Relaxed surfaces of Co2Pd3 (R-3m)

Miller indices refer to the conventional cell with roughly a = 2.7 Å, c = 32.6 Å. A slab's termination, or an adsorbate's site, needn't be the most stable one. Unless it was free, the lattice is the bulk crystal's, which may come from another functional.

A (0001) slab (2 Co and 3 Pd atoms, net moment 4.9 μB), relaxed in r2SCAN with the first atom held:
5
Lattice="2.6919 0 0 -1.3459 2.3312 0 0 0 22.6854" pbc="T T F"
Co 0 1.554 11.113
Pd 0 0 7.133
Co 1.346 0.777 9.218
Pd 0 0 13.187
Pd 1.346 0.777 15.524

A (01-15) slab (10 Co and 15 Pd atoms, net moment 24.8 μB), relaxed in r2SCAN:
25
Lattice="2.6919 0 0 1.3459 11.4294 0 0 0 23.1812" pbc="T T F"
Pd 1.346 11.373 7.002
Pd 1.346 6.296 7.14
Pd 2.692 8.863 7.05
Co 1.346 2.005 7.645
Co 2.692 4.069 7.594
Pd 1.346 8.208 9.313
Pd 2.692 10.697 9.267
Pd 2.692 5.763 9.437
Co 1.346 3.512 9.523
Co 2.692 1.471 9.603
Co 1.346 0.722 11.543
Pd 1.346 9.933 11.501
Co 2.692 2.782 11.638
Pd 2.692 7.467 11.591
Pd 1.346 5.001 11.68
Co 1.346 2.034 13.578
Pd 2.692 9.171 13.744
Co 1.346 11.422 13.658
Pd 2.692 4.237 13.914
Pd 1.346 6.726 13.868
Co 2.692 1.499 15.536
Co 2.692 10.865 15.588
Pd 1.346 8.638 16.042
Pd 2.692 6.071 16.131
Pd 1.346 3.561 16.179

A (01-12) slab (10 Co and 15 Pd atoms, net moment 24.8 μB), relaxed in r2SCAN with the first 9 atoms held:
25
Lattice="2.6919 0 0 0 10.8605 0 0 0 25.3825" pbc="T T F"
Co 0 3.942 10.851
Pd 1.346 1.763 11.321
Pd 0 10.193 11.754
Pd 1.346 7.763 12.188
Co 0 5.584 12.658
Co 1.346 3.608 13.158
Pd 0 1.43 13.628
Pd 1.346 9.86 14.062
Pd 0 7.429 14.495
Pd 0 10.499 7.132
Pd 1.346 8.09 7.532
Co 0 6.066 8.421
Pd 0 1.973 8.841
Co 1.346 4.099 8.857
Pd 1.346 10.485 9.433
Pd 0 8.108 9.879
Co 1.346 5.917 10.429
Co 1.346 5.286 14.806
Co 0 3.305 15.289
Pd 1.346 1.1 15.936
Pd 0 9.638 16.502
Co 0 5.178 16.823
Pd 1.346 7.29 16.892
Co 1.346 3.24 17.284
Pd 0 1.311 18.251
